Relaxed structures from a DFT study of these cases:
- tetrakis(dimethylamido)hafnium adsorbed on a full inhibitor layer of aniline (bound by aniline + OH* → C6H6N* + H2O; 4.3 per nm²) on amorphous InGaZnO4 with 6.9 OH per nm²
- the reaction [C6H5N]H* + Hf(NMe2)4 → [C6H5N]Hf(NMe2)3* + HNMe2 (Hf(NMe2)4 = tetrakis(dimethylamido)hafnium) at a full inhibitor layer of aniline (bound by aniline + OH* → C6H6N* + H2O; 4.3 per nm²) on amorphous InGaZnO4 with 6.9 OH per nm²
- the reaction O-H* + Hf(NMe2)4 → O-Hf(NMe2)3* + HNMe2 (Hf(NMe2)4 = tetrakis(dimethylamido)hafnium) at a full inhibitor layer of aniline (bound by aniline + OH* → C6H6N* + H2O; 4.3 per nm²) on amorphous InGaZnO4 with 6.9 OH per nm²
- tetrakis(dimethylamido)hafnium adsorbed on a full inhibitor layer of aniline (bound by aniline + OH* → C6H6N* + H2O; 4.3 per nm²), less one molecule per cell, on amorphous InGaZnO4 with 6.9 OH per nm²
- the reaction O-H* + Hf(NMe2)4 → O-Hf(NMe2)3* + HNMe2 (Hf(NMe2)4 = tetrakis(dimethylamido)hafnium) at a full inhibitor layer of aniline (bound by aniline + OH* → C6H6N* + H2O; 4.3 per nm²), less one molecule per cell, on amorphous InGaZnO4 with 6.9 OH per nm²
- the reaction [C6H6N]* + Hf(NMe2)4 → NMe2* + [C6H6N]Hf(NMe2)3 (Hf(NMe2)4 = tetrakis(dimethylamido)hafnium) at a full inhibitor layer of aniline (bound by aniline + OH* → C6H6N* + H2O; 4.3 per nm²), less one molecule per cell, on amorphous InGaZnO4 with 6.9 OH per nm²

They can include metastable forms and reference structures, such as a clean host or a free molecule. Learned potentials proposed many of the starting structures, and made any amorphous part.

A slab (C38Ga12H63HfIn12N9O50Zn12), relaxed in r2SCAN+rVV10 with the first 49 atoms held:
197
Lattice="10.829 0 0 0.3179 10.7511 0 0 0 35" pbc="T T F"
H 6.159 1.301 6.038
H 9.985 6.903 6
O 6.706 1.677 6.732
H 1.831 8.44 6.737
O 10.09 6.826 6.95
O 8.868 9.608 7.05
H 6.772 5.285 7.134
O 2.513 8.651 7.381
H 3.297 10.146 7.561
Zn 3.717 7.121 7.902
Zn 6.086 3.032 8.03
O 6.423 4.947 7.963
O 2.601 5.678 8.016
In 7.698 0.346 8.124
Zn 0.766 6.134 8.088
Ga 9.493 8.29 8.071
O 3.888 10.652 8.162
O 5.386 7.717 8.442
O 4.489 2.702 9.114
O 0.259 7.92 9.051
O 1.716 3.176 9.243
Zn 1.709 9.127 9.236
Ga 4.83 9.322 9.173
O 7.258 2.042 9.269
In 2.622 1.39 9.402
H 9.552 5.044 9.396
O 10.501 5.272 9.447
O 6.345 10.305 9.376
O 8.415 7.617 9.45
In 3.377 4.463 9.578
In 6.727 6.307 9.645
O 9.246 10.389 9.787
O 0.994 0.127 9.881
O 3.435 8.629 10.243
In 5.629 1.426 10.6
O 8.09 4.944 10.619
O 4.987 5.459 10.582
Ga 10.218 0.599 10.681
O 9.913 2.411 10.734
Zn 8.079 2.971 10.749
In 10.23 7.105 10.838
In 7.68 9.351 10.783
In 0.573 3.853 10.89
O 3.678 0.929 11.12
O 2.184 5.177 11.183
Zn 4.381 7.154 11.381
O 6.287 7.765 11.385
O 6.467 2.804 11.964
Zn 2.419 8.977 11.968
O 0.562 8.526 11.824
O 6.567 0.074 11.976
O 1.528 2.383 12.247
O 10.419 5.537 12.203
Zn 5.682 4.581 12.287
Ga 8.697 4.985 12.433
O 8.76 8.308 12.454
O 10.01 0.336 12.556
Ga 2.918 1.247 12.853
O 3.303 7.352 12.914
Ga 7.105 7.541 13.077
Ga 10.277 9.321 13.079
O 8.941 3.315 13.197
O 7.185 5.714 13.198
In 2.278 5.426 13.268
O 3.049 10.172 13.256
In 6.549 1.303 13.581
In 10.753 2.162 13.612
O 4.247 4.645 13.63
O 4.431 1.711 13.911
O 6.019 8.446 14.229
Zn 4.106 8.612 14.16
O 1.031 4.045 14.613
H 1.016 7.509 14.64
O 1.529 1.291 14.707
O 11.054 9.148 14.724
Ga 4.734 3.328 14.783
O 1.306 6.581 14.762
O 6.604 3.013 14.948
Zn 1.873 10.158 14.902
O 7.481 0.012 14.959
Ga 8.382 3.486 14.986
O 9.114 5.086 15.444
O 9.579 2.177 15.517
Ga 6.965 9.25 15.609
Ga 0.197 5.4 15.741
O 8.302 8.011 15.754
O 3.257 9.146 15.84
H 3.775 5.924 15.858
Zn 8.816 0.605 16.212
In 1.655 2.664 16.262
H 3.981 9.599 16.317
Zn 10.209 8.602 16.402
H 6.32 1.332 16.471
N 3.847 3.295 16.486
Ga 8.557 6.413 16.645
C 3.723 5.715 16.923
O 10.37 6.763 16.936
H 4.229 2.489 16.989
N 5.834 9.6 17.077
H 2.083 0.253 17.18
O 0.704 4.288 17.237
C 3.82 4.406 17.388
H 3.353 7.751 17.419
C 6.191 1.153 17.528
N 10.061 10.228 17.504
N 1.647 1.05 17.635
H 5.581 8.757 17.585
H 10.951 10.743 17.559
C 3.502 6.756 17.822
N 7.324 5.868 17.915
H 6.424 6.33 17.929
H 6.729 3.162 18.043
H 1.098 4.779 17.968
C 6.06 10.65 17.974
C 6.398 2.2 18.423
H 9.478 4.393 18.465
H 9.018 8.041 18.708
C 3.749 4.159 18.761
C 9.541 10.126 18.842
H 2.708 9.599 18.869
C 1.771 0.902 19.008
H 3.818 3.142 19.128
C 7.696 5.391 19.169
C 3.421 6.509 19.188
H 9.653 1.426 19.305
C 8.855 4.616 19.327
C 9.02 8.93 19.329
C 5.792 10.503 19.338
H 1.155 2.9 19.509
C 2.482 10.417 19.55
C 9.268 0.486 19.685
C 3.565 5.206 19.652
H 5.434 9.545 19.703
C 6.14 2.034 19.776
C 1.471 1.939 19.904
H 3.234 7.318 19.886
C 5.659 0.806 20.217
H 6.017 6.247 20.198
C 6.91 5.641 20.303
H 6.305 2.849 20.468
H 0.778 6.874 20.504
C 9.202 4.111 20.571
C 8.549 8.848 20.635
H 10.096 3.506 20.666
H 3.522 4.996 20.714
C 2.591 10.237 20.917
C 8.829 0.392 20.996
H 8.146 7.906 20.991
H 5.432 0.658 21.267
C 1.564 1.743 21.275
H 2.93 9.283 21.31
H 1.463 4.769 21.469
C 7.262 5.124 21.542
C 0.566 7.219 21.528
H 0.655 8.309 21.521
C 8.618 9.95 21.476
H 8.876 1.269 21.632
H 5.261 8.539 21.576
C 8.411 4.356 21.69
H 10.346 6.967 21.737
C 1.97 0.52 21.798
H 1.316 2.558 21.946
H 4.657 6.933 22.031
H 6.629 5.324 22.4
C 5.078 7.861 22.427
C 1.32 5.17 22.483
N 1.465 6.611 22.495
H 8.254 9.882 22.495
H 8.684 3.953 22.658
H 0.314 4.856 22.801
H 2.05 0.369 22.868
H 6.065 7.629 22.857
H 2.053 4.697 23.142
H 10.76 9.49 23.238
H 4.899 10.431 23.178
N 4.195 8.447 23.408
Hf 2.392 7.676 23.975
C 4.755 9.664 23.955
H 10.743 0.143 24.26
C 10.928 9.801 24.27
H 5.736 9.481 24.42
H 4.095 10.089 24.717
N 1.245 9.127 24.842
H 10.008 9.591 24.838
N 2.908 6.336 25.402
H 4.994 6.411 25.391
H 0.839 6.055 25.668
H 4.324 4.815 25.787
H 1.808 4.598 25.93
C 4.185 5.9 25.915
C 1.793 5.691 26.068
C 1.494 9.559 26.203
H 1.729 10.634 26.251
H 2.338 9.013 26.636
H 0.621 9.389 26.851
H 4.287 6.112 26.99
H 1.79 5.888 27.15

A slab (C38Ga12H63HfIn12N9O50Zn12), relaxed in r2SCAN+rVV10 with the first 49 atoms held:
197
Lattice="10.829 0 0 0.3179 10.7511 0 0 0 35" pbc="T T F"
H 6.159 1.301 6.038
H 9.985 6.903 6
O 6.706 1.677 6.732
H 1.831 8.44 6.737
O 10.09 6.826 6.95
O 8.868 9.608 7.05
H 6.772 5.285 7.134
O 2.513 8.651 7.381
H 3.297 10.146 7.561
Zn 3.717 7.121 7.902
Zn 6.086 3.032 8.03
O 6.423 4.947 7.963
O 2.601 5.678 8.016
In 7.698 0.346 8.124
Zn 0.766 6.134 8.088
Ga 9.493 8.29 8.071
O 3.888 10.652 8.162
O 5.386 7.717 8.442
O 4.489 2.702 9.114
O 0.259 7.92 9.051
O 1.716 3.176 9.243
Zn 1.709 9.127 9.236
Ga 4.83 9.322 9.173
O 7.258 2.042 9.269
In 2.622 1.39 9.402
H 9.552 5.044 9.396
O 10.501 5.272 9.447
O 6.345 10.305 9.376
O 8.415 7.617 9.45
In 3.377 4.463 9.578
In 6.727 6.307 9.645
O 9.246 10.389 9.787
O 0.994 0.127 9.881
O 3.435 8.629 10.243
In 5.629 1.426 10.6
O 8.09 4.944 10.619
O 4.987 5.459 10.582
Ga 10.218 0.599 10.681
O 9.913 2.411 10.734
Zn 8.079 2.971 10.749
In 10.23 7.105 10.838
In 7.68 9.351 10.783
In 0.573 3.853 10.89
O 3.678 0.929 11.12
O 2.184 5.177 11.183
Zn 4.381 7.154 11.381
O 6.287 7.765 11.385
O 6.467 2.804 11.964
Zn 2.419 8.977 11.968
O 0.567 8.523 11.817
O 6.567 0.075 11.982
O 1.528 2.373 12.235
O 10.416 5.533 12.203
Zn 5.68 4.583 12.29
Ga 8.694 4.981 12.441
O 8.766 8.309 12.442
O 10.006 0.332 12.554
Ga 2.916 1.245 12.855
O 3.297 7.348 12.909
Ga 7.113 7.55 13.081
Ga 10.284 9.316 13.072
O 8.923 3.288 13.174
O 7.179 5.72 13.195
In 2.286 5.423 13.265
O 3.052 10.169 13.262
In 6.526 1.312 13.582
In 10.747 2.156 13.587
O 4.256 4.657 13.647
O 4.417 1.725 13.923
O 6.006 8.467 14.21
Zn 4.097 8.605 14.157
O 1.039 4.041 14.586
H 1.023 7.508 14.631
O 1.52 1.285 14.696
O 11.072 9.152 14.71
Ga 4.723 3.339 14.808
O 1.307 6.579 14.758
Zn 1.892 10.161 14.926
O 7.447 0.056 14.997
O 6.592 3.006 14.97
Ga 8.37 3.468 14.966
O 9.119 5.092 15.307
O 9.59 2.184 15.512
O 8.316 8.03 15.591
Ga 6.958 9.263 15.59
Ga 0.176 5.388 15.694
O 3.246 9.099 15.848
H 3.737 5.95 15.941
Zn 8.851 0.598 16.195
In 1.604 2.655 16.25
Zn 10.198 8.586 16.353
H 3.976 9.505 16.355
N 3.81 3.299 16.499
Ga 8.507 6.421 16.473
H 6.282 1.261 16.567
O 10.301 6.743 16.881
H 4.182 2.494 17.01
C 3.558 5.704 16.985
N 5.851 9.496 17.097
O 0.591 4.26 17.201
H 2.168 0.288 17.299
C 3.665 4.384 17.421
H 6.221 6.233 17.451
H 2.99 7.696 17.475
N 10.022 10.182 17.492
C 6.055 1.074 17.609
N 7.142 5.83 17.573
H 5.644 8.627 17.58
H 10.922 10.667 17.598
N 1.633 1.073 17.658
H 0.987 4.746 17.935
C 3.134 6.696 17.867
C 5.956 10.546 18.013
H 6.47 3.095 18.177
C 6.143 2.119 18.522
H 9.288 4.526 18.462
H 9.422 7.851 18.706
C 3.435 4.09 18.769
C 9.464 10.003 18.813
C 7.384 5.454 18.891
C 1.499 0.966 19.032
H 3.517 3.067 19.117
H 2.508 9.68 19.095
C 8.558 4.765 19.232
C 2.854 6.392 19.196
H 9.123 1.354 19.252
H 0.721 2.949 19.331
C 9.194 8.727 19.306
C 5.589 10.371 19.353
C 8.924 0.357 19.631
C 3.038 5.088 19.648
H 5.547 6.266 19.654
H 5.251 9.395 19.686
C 2.13 10.512 19.686
C 1.001 2.02 19.814
C 5.79 1.93 19.851
C 6.456 5.728 19.902
H 2.486 7.158 19.87
C 5.337 0.676 20.249
C 8.782 4.369 20.541
H 5.863 2.748 20.555
C 8.712 8.56 20.6
H 2.853 4.832 20.687
H 9.691 3.827 20.776
C 8.472 0.186 20.931
H 8.512 7.558 20.965
C 1.958 10.37 21.053
C 0.842 1.87 21.183
C 6.692 5.332 21.21
H 0.283 6.696 21.224
H 5.038 0.51 21.278
H 3.982 8.029 21.418
C 8.517 9.664 21.42
C 7.857 4.648 21.544
H 2.197 9.423 21.523
H 8.319 1.059 21.555
H 5.749 7.983 21.564
C 1.157 0.676 21.82
H 0.451 2.702 21.761
H 0.982 5.205 21.883
H 5.958 5.583 21.97
C 4.813 8.167 22.112
C 0.507 6.152 22.154
H 3.477 2.707 22.297
H 4.826 9.226 22.418
H 8.153 9.534 22.433
H 4.873 3.764 22.582
H 8.042 4.338 22.566
H 10.366 5.92 22.621
H 0.34 8.742 22.657
H 1.016 0.563 22.888
N 1.357 6.921 23.043
C 4.019 3.283 23.061
N 4.682 7.281 23.247
C 0.664 8.115 23.498
H 6.768 7.099 23.576
H 1.406 3.084 23.658
N 3.169 4.27 23.686
H 4.404 2.559 23.796
Hf 3.058 6.27 23.97
C 5.848 7.386 24.109
H 10.591 7.862 24.078
H 1.309 8.725 24.138
C 2.026 3.665 24.352
H 5.992 8.415 24.475
H 1.373 4.435 24.792
H 5.75 6.735 24.984
H 2.331 2.995 25.169
H 3.379 8.728 25.451
N 2.988 6.721 25.96
C 3.177 8.109 26.333
H 2.691 4.837 26.833
H 2.291 8.527 26.836
H 4.032 8.233 27.016
C 2.787 5.885 27.12
H 1.88 6.166 27.677
H 3.631 5.961 27.822

A slab (C38Ga12H63HfIn12N9O50Zn12), relaxed in r2SCAN+rVV10 with the first 49 atoms held:
197
Lattice="10.829 0 0 0.3179 10.7511 0 0 0 35" pbc="T T F"
H 6.159 1.301 6.038
H 9.985 6.903 6
O 6.706 1.677 6.732
H 1.831 8.44 6.737
O 10.09 6.826 6.95
O 8.868 9.608 7.05
H 6.772 5.285 7.134
O 2.513 8.651 7.381
H 3.297 10.146 7.561
Zn 3.717 7.121 7.902
Zn 6.086 3.032 8.03
O 6.423 4.947 7.963
O 2.601 5.678 8.016
In 7.698 0.346 8.124
Zn 0.766 6.134 8.088
Ga 9.493 8.29 8.071
O 3.888 10.652 8.162
O 5.386 7.717 8.442
O 4.489 2.702 9.114
O 0.259 7.92 9.051
O 1.716 3.176 9.243
Zn 1.709 9.127 9.236
Ga 4.83 9.322 9.173
O 7.258 2.042 9.269
In 2.622 1.39 9.402
H 9.552 5.044 9.396
O 10.501 5.272 9.447
O 6.345 10.305 9.376
O 8.415 7.617 9.45
In 3.377 4.463 9.578
In 6.727 6.307 9.645
O 9.246 10.389 9.787
O 0.994 0.127 9.881
O 3.435 8.629 10.243
In 5.629 1.426 10.6
O 8.09 4.944 10.619
O 4.987 5.459 10.582
Ga 10.218 0.599 10.681
O 9.913 2.411 10.734
Zn 8.079 2.971 10.749
In 10.23 7.105 10.838
In 7.68 9.351 10.783
In 0.573 3.853 10.89
O 3.678 0.929 11.12
O 2.184 5.177 11.183
Zn 4.381 7.154 11.381
O 6.287 7.765 11.385
O 6.467 2.804 11.964
Zn 2.419 8.977 11.968
O 0.571 8.52 11.816
O 6.572 0.078 11.988
O 1.526 2.371 12.23
O 10.414 5.529 12.203
Zn 5.676 4.582 12.293
Ga 8.692 4.979 12.444
O 8.77 8.309 12.43
O 10.003 0.329 12.552
Ga 2.914 1.247 12.852
O 3.293 7.347 12.907
Ga 7.118 7.555 13.084
Ga 10.285 9.312 13.064
O 8.91 3.276 13.164
O 7.175 5.723 13.193
In 2.289 5.423 13.265
O 3.047 10.172 13.262
In 6.505 1.314 13.589
In 10.741 2.157 13.575
O 4.257 4.66 13.659
O 4.402 1.732 13.929
O 5.997 8.486 14.188
Zn 4.09 8.604 14.153
O 1.04 4.04 14.579
H 1.027 7.507 14.631
O 1.507 1.288 14.694
O 11.067 9.161 14.706
Ga 4.712 3.343 14.826
O 1.303 6.577 14.757
Zn 1.887 10.168 14.925
O 6.579 2.997 14.99
Ga 8.356 3.457 14.957
O 7.396 0.094 15.057
O 9.119 5.083 15.252
O 9.589 2.184 15.506
O 8.316 8.035 15.492
Ga 6.949 9.261 15.58
Ga 0.164 5.381 15.676
O 3.219 9.079 15.84
H 3.743 5.958 15.96
Zn 8.875 0.589 16.176
In 1.574 2.652 16.25
Zn 10.188 8.572 16.329
Ga 8.48 6.426 16.381
H 3.951 9.46 16.36
N 3.783 3.303 16.51
H 6.238 1.188 16.81
O 10.262 6.731 16.854
H 4.139 2.496 17.032
C 3.521 5.708 16.995
N 5.832 9.364 17.084
O 0.533 4.242 17.186
H 2.166 0.292 17.297
H 6.157 6.283 17.274
C 3.6 4.385 17.428
N 7.059 5.845 17.404
H 2.963 7.705 17.474
H 5.625 8.459 17.493
N 9.972 10.146 17.49
N 1.636 1.078 17.661
H 10.872 10.604 17.659
C 5.867 0.926 17.796
H 0.905 4.719 17.939
C 3.078 6.702 17.867
C 5.784 10.356 18.062
H 9.115 4.374 18.282
H 6.128 2.906 18.573
H 9.351 7.793 18.649
C 7.223 5.344 18.688
C 5.79 1.897 18.788
C 3.3 4.088 18.762
C 9.331 9.943 18.771
C 1.385 0.897 19.007
C 8.345 4.57 19.024
H 2.275 9.575 18.974
H 3.35 3.061 19.106
H 8.911 1.289 19.217
C 2.743 6.397 19.182
C 9.054 8.658 19.234
C 5.271 10.064 19.332
H 0.698 2.901 19.395
H 5.392 6.188 19.43
H 4.949 9.048 19.549
C 8.703 0.286 19.574
C 2.879 5.086 19.629
C 1.9 10.385 19.596
C 6.255 5.577 19.672
C 0.887 1.924 19.827
H 2.371 7.165 19.852
C 5.283 1.592 20.045
C 4.854 0.296 20.302
C 8.467 4.036 20.299
H 9.334 3.427 20.533
C 8.469 8.472 20.483
H 2.636 4.826 20.654
C 8.152 0.097 20.833
H 5.228 2.357 20.807
H 8.26 7.464 20.825
C 6.388 5.038 20.94
H 10.775 6.335 20.888
C 1.631 10.165 20.934
C 0.629 1.694 21.171
H 4.434 0.044 21.27
C 7.493 4.259 21.268
C 8.184 9.566 21.289
H 7.926 0.961 21.446
H 1.79 9.176 21.351
H 0.571 4.854 21.64
C 0.838 0.443 21.742
H 5.615 5.245 21.673
H 5.511 7.669 21.734
H 3.819 8.199 21.705
H 0.255 2.508 21.784
C 10.932 5.818 21.847
H 3.121 2.477 22.292
H 7.594 3.832 22.26
H 9.931 5.624 22.265
H 10.793 8.436 22.284
H 7.737 9.421 22.266
H 4.267 3.825 22.361
C 4.653 7.947 22.363
H 0.619 0.267 22.787
N 0.915 6.597 22.759
H 4.939 8.86 22.91
C 3.621 3.188 22.967
C 11.048 7.814 23.15
N 4.279 6.884 23.267
H 4.266 2.598 23.64
H 6.247 6.139 23.58
N 2.663 3.986 23.702
H 10.101 7.585 23.667
H 0.832 8.415 23.83
H 1.276 2.404 23.938
Hf 2.534 6.016 23.858
C 5.378 6.511 24.143
C 1.82 3.148 24.536
H 5.075 5.709 24.832
H 5.723 7.358 24.756
H 1.08 3.746 25.076
H 2.408 2.596 25.285
H 10.945 5.907 25.517
N 2.103 6.556 25.78
C 0.77 6.316 26.295
H 3.94 7.386 26.369
H 0.303 7.246 26.654
C 2.945 7.185 26.771
H 0.773 5.605 27.136
H 2.524 8.145 27.109
H 3.066 6.554 27.665

A slab (C30Ga12H39In12N5O50Zn12), relaxed in r2SCAN+rVV10 with the first 49 atoms held:
160
Lattice="10.829 0 0 0.3179 10.7511 0 0 0 30" pbc="T T F"
H 6.159 1.301 6.038
H 9.985 6.903 6
O 6.706 1.677 6.732
H 1.831 8.44 6.737
O 10.09 6.826 6.95
O 8.868 9.608 7.05
H 6.772 5.285 7.134
O 2.513 8.651 7.381
H 3.297 10.146 7.561
Zn 3.717 7.121 7.902
Zn 6.086 3.032 8.03
O 6.423 4.947 7.963
O 2.601 5.678 8.016
In 7.698 0.346 8.124
Zn 0.766 6.134 8.088
Ga 9.493 8.29 8.071
O 3.888 10.652 8.162
O 5.386 7.717 8.442
O 4.489 2.702 9.114
O 0.259 7.92 9.051
O 1.716 3.176 9.243
Zn 1.709 9.127 9.236
Ga 4.83 9.322 9.173
O 7.258 2.042 9.269
In 2.622 1.39 9.402
H 9.552 5.044 9.396
O 10.501 5.272 9.447
O 6.345 10.305 9.376
O 8.415 7.617 9.45
In 3.377 4.463 9.578
In 6.727 6.307 9.645
O 9.246 10.389 9.787
O 0.994 0.127 9.881
O 3.435 8.629 10.243
In 5.629 1.426 10.6
O 8.09 4.944 10.619
O 4.987 5.459 10.582
Ga 10.218 0.599 10.681
O 9.913 2.411 10.734
Zn 8.079 2.971 10.749
In 10.23 7.105 10.838
In 7.68 9.351 10.783
In 0.573 3.853 10.89
O 3.678 0.929 11.12
O 2.184 5.177 11.183
Zn 4.381 7.154 11.381
O 6.287 7.765 11.385
O 6.467 2.804 11.964
Zn 2.419 8.977 11.968
O 0.566 8.527 11.813
O 6.569 0.075 11.98
O 1.528 2.378 12.239
O 10.416 5.536 12.203
Zn 5.681 4.582 12.289
Ga 8.695 4.983 12.436
O 8.764 8.309 12.447
O 10.007 0.335 12.554
Ga 2.916 1.246 12.854
O 3.301 7.35 12.912
Ga 7.109 7.546 13.079
Ga 10.284 9.319 13.071
O 8.93 3.303 13.185
O 7.182 5.718 13.197
In 2.284 5.423 13.267
O 3.051 10.17 13.257
In 6.534 1.306 13.585
In 10.751 2.163 13.601
O 4.253 4.65 13.64
O 4.423 1.717 13.916
O 6.015 8.457 14.221
Zn 4.104 8.611 14.156
O 1.032 4.039 14.595
H 1.021 7.505 14.63
O 1.526 1.288 14.7
O 11.071 9.145 14.707
Ga 4.729 3.331 14.796
O 1.305 6.576 14.756
Zn 1.887 10.161 14.916
O 7.446 0.043 14.999
O 6.596 3.003 14.967
Ga 8.373 3.476 14.977
O 9.109 5.089 15.379
O 9.584 2.18 15.511
Ga 6.958 9.254 15.608
Ga 0.181 5.39 15.712
O 8.314 8.025 15.67
O 3.257 9.126 15.841
H 3.796 5.932 15.89
Zn 8.839 0.598 16.202
In 1.626 2.654 16.26
H 3.987 9.546 16.339
Zn 10.212 8.593 16.368
N 3.83 3.293 16.492
H 6.262 1.28 16.579
Ga 8.53 6.423 16.562
C 3.639 5.708 16.942
O 10.337 6.751 16.905
H 4.204 2.49 17.005
N 5.831 9.516 17.098
O 0.64 4.271 17.213
H 2.126 0.269 17.272
C 3.725 4.394 17.399
H 3.147 7.724 17.417
N 10.064 10.206 17.482
H 10.96 10.71 17.549
C 6.08 1.08 17.627
H 5.601 8.649 17.574
N 1.627 1.065 17.659
N 7.216 5.862 17.739
H 6.301 6.289 17.669
C 3.277 6.727 17.821
H 1.037 4.76 17.944
C 5.992 10.547 18.03
H 6.518 3.095 18.208
H 9.363 4.479 18.486
C 6.205 2.113 18.551
H 9.46 7.903 18.741
C 3.523 4.128 18.756
C 9.557 10.053 18.825
C 1.598 0.966 19.044
C 7.507 5.439 19.031
H 3.591 3.108 19.118
H 2.5 9.648 19.053
H 9.281 1.409 19.24
C 3.029 6.453 19.162
C 8.676 4.711 19.296
C 9.283 8.789 19.343
H 0.941 2.981 19.397
C 5.691 10.351 19.382
C 9.08 0.42 19.64
C 3.175 5.15 19.628
H 5.37 9.369 19.717
C 2.225 10.498 19.673
H 2.715 7.245 19.831
C 5.905 1.904 19.89
C 1.216 2.039 19.861
H 5.724 6.262 19.904
C 6.631 5.698 20.095
C 5.478 0.642 20.29
H 6.005 2.713 20.603
C 8.952 4.265 20.581
H 2.999 4.913 20.672
C 8.867 8.644 20.662
H 9.852 3.687 20.755
C 8.691 0.272 20.962
H 8.666 7.651 21.047
C 2.175 10.37 21.05
C 1.182 1.906 21.241
H 5.227 0.46 21.329
C 6.917 5.248 21.376
H 2.413 9.414 21.505
C 8.739 9.76 21.478
H 8.585 1.154 21.583
C 8.08 4.529 21.633
H 0.895 2.758 21.85
C 1.503 0.699 21.852
H 6.223 5.466 22.18
H 8.431 9.648 22.511
H 8.301 4.176 22.633
H 1.465 0.598 22.93

A slab (C38Ga12H63HfIn12N9O50Zn12), relaxed in r2SCAN+rVV10 with the first 49 atoms held:
197
Lattice="10.829 0 0 0.3179 10.7511 0 0 0 35" pbc="T T F"
H 6.159 1.301 6.038
H 9.985 6.903 6
O 6.706 1.677 6.732
H 1.831 8.44 6.737
O 10.09 6.826 6.95
O 8.868 9.608 7.05
H 6.772 5.285 7.134
O 2.513 8.651 7.381
H 3.297 10.146 7.561
Zn 3.717 7.121 7.902
Zn 6.086 3.032 8.03
O 6.423 4.947 7.963
O 2.601 5.678 8.016
In 7.698 0.346 8.124
Zn 0.766 6.134 8.088
Ga 9.493 8.29 8.071
O 3.888 10.652 8.162
O 5.386 7.717 8.442
O 4.489 2.702 9.114
O 0.259 7.92 9.051
O 1.716 3.176 9.243
Zn 1.709 9.127 9.236
Ga 4.83 9.322 9.173
O 7.258 2.042 9.269
In 2.622 1.39 9.402
H 9.552 5.044 9.396
O 10.501 5.272 9.447
O 6.345 10.305 9.376
O 8.415 7.617 9.45
In 3.377 4.463 9.578
In 6.727 6.307 9.645
O 9.246 10.389 9.787
O 0.994 0.127 9.881
O 3.435 8.629 10.243
In 5.629 1.426 10.6
O 8.09 4.944 10.619
O 4.987 5.459 10.582
Ga 10.218 0.599 10.681
O 9.913 2.411 10.734
Zn 8.079 2.971 10.749
In 10.23 7.105 10.838
In 7.68 9.351 10.783
In 0.573 3.853 10.89
O 3.678 0.929 11.12
O 2.184 5.177 11.183
Zn 4.381 7.154 11.381
O 6.287 7.765 11.385
O 6.467 2.804 11.964
Zn 2.419 8.977 11.968
O 0.576 8.52 11.788
O 6.533 0.061 11.973
O 10.442 5.511 12.166
Zn 5.709 4.577 12.295
Ga 8.724 4.957 12.423
O 8.766 8.293 12.453
O 10.055 0.352 12.59
O 1.525 2.524 12.713
Ga 2.917 1.256 12.79
O 3.325 7.421 12.931
Ga 7.115 7.51 13.054
Ga 10.302 9.336 13.05
In 2.366 5.537 13.177
O 7.208 5.686 13.201
O 2.859 10.256 13.3
O 9.051 3.421 13.376
In 6.572 1.261 13.6
O 4.186 4.581 13.562
O 4.402 1.604 13.869
In 10.762 2.172 14.145
O 6.004 8.331 14.246
Zn 4.126 8.718 14.151
H 0.826 7.304 14.462
O 1.026 6.331 14.558
O 0.271 8.919 14.647
Ga 4.588 3.23 14.716
O 6.463 3.023 14.869
O 7.722 10.601 14.926
Ga 8.206 3.563 15.05
Zn 1.8 10.15 15.01
O 1.031 1.117 15.578
O 9.165 2.133 15.636
O 0.798 3.798 15.636
H 2.999 5.529 15.635
Ga 6.901 9.124 15.648
O 8.887 5.083 15.798
Ga 10.821 5.382 15.828
O 3.285 9.166 15.804
O 8.238 7.94 16.025
H 6.051 1.211 16.28
Zn 10.133 8.58 16.282
Zn 8.41 0.617 16.424
H 3.966 9.578 16.369
N 3.842 3.177 16.455
C 3.382 5.546 16.642
H 4.325 2.435 16.964
O 10.42 6.743 17.016
H 2.762 7.556 16.999
H 10.579 0.04 17.103
In 1.729 2.512 17.105
Ga 8.564 6.437 17.071
N 5.802 9.545 17.144
C 3.936 4.391 17.181
C 6.275 1.068 17.325
N 10.064 10.247 17.346
C 3.232 6.679 17.42
H 2.701 10.709 17.374
H 6.885 3.112 17.593
H 5.541 8.737 17.703
C 6.211 10.604 17.938
N 2.644 0.749 17.951
C 6.663 2.172 18.087
H 6.462 6.138 18.117
H 9.452 2.423 18.421
H 10.334 3.965 18.506
C 4.404 4.393 18.486
N 7.41 6.05 18.478
C 3.691 6.667 18.724
H 8.282 8.82 18.789
H 2.597 9.062 18.814
C 10.016 10.092 18.759
H 4.802 3.484 18.909
H 0.916 6.018 18.872
C 9.652 3.305 19.04
O 1.67 3.473 18.985
H 0.59 0.548 19.05
C 2.839 0.326 19.235
H 8.709 3.82 19.192
C 4.276 5.532 19.252
H 3.583 7.532 19.348
C 6.248 10.552 19.335
C 9.046 9.313 19.382
C 6.696 2.088 19.464
H 10.379 6.846 19.644
H 5.708 7.7 19.597
C 2.977 9.725 19.584
C 10.979 10.71 19.55
C 0.616 6.604 19.735
H 1.146 7.567 19.695
C 7.381 6.398 19.844
H 5.946 9.653 19.85
H 3.434 2.221 20.005
H 6.968 2.953 20.05
C 6.33 0.896 20.075
H 10.817 2.11 20.124
C 3.232 1.193 20.269
N 10.249 2.929 20.341
H 4.611 5.536 20.272
C 6.371 7.247 20.318
H 9.111 5.277 20.507
H 8.668 1.607 20.829
C 8.257 5.871 20.802
C 9.04 9.19 20.764
Hf 1.557 3.977 20.886
C 3.203 9.262 20.868
C 11.004 10.543 20.926
H 4.916 2.966 20.971
N 0.894 5.892 20.968
H 3.034 8.215 21.1
H 6.343 0.814 21.156
H 8.264 8.612 21.24
C 9.234 2.422 21.276
H 0.645 0.262 21.507
C 3.483 0.717 21.545
C 10.018 9.793 21.544
H 8.554 3.226 21.557
H 5.551 4.47 21.653
C 6.166 7.488 21.665
C 4.797 3.673 21.785
N 3.461 4.197 21.863
C 3.621 10.13 21.872
H 10.402 7.14 22.02
H 5.367 8.153 21.968
C 0.589 6.744 22.1
H 1.258 7.616 22.14
H 9.735 2.047 22.161
C 8.048 6.114 22.158
H 3.863 1.399 22.29
C 6.998 6.899 22.608
H 10.011 9.667 22.62
H 5.086 3.162 22.722
H 10.027 4.371 22.798
H 4.089 5.997 22.78
N 0.963 3.256 22.858
H 8.727 5.685 22.881
H 3.797 9.775 22.88
C 3.437 5.13 22.973
H 0.664 6.213 23.047
H 2.436 5.496 23.181
H 2.684 2.221 23.461
C 10.644 3.831 23.511
H 6.847 7.066 23.668
C 1.723 2.537 23.848
H 3.812 4.656 23.896
H 10.008 3.074 24.003
H 1.183 1.645 24.209
H 10.944 4.532 24.31
H 1.911 3.162 24.739
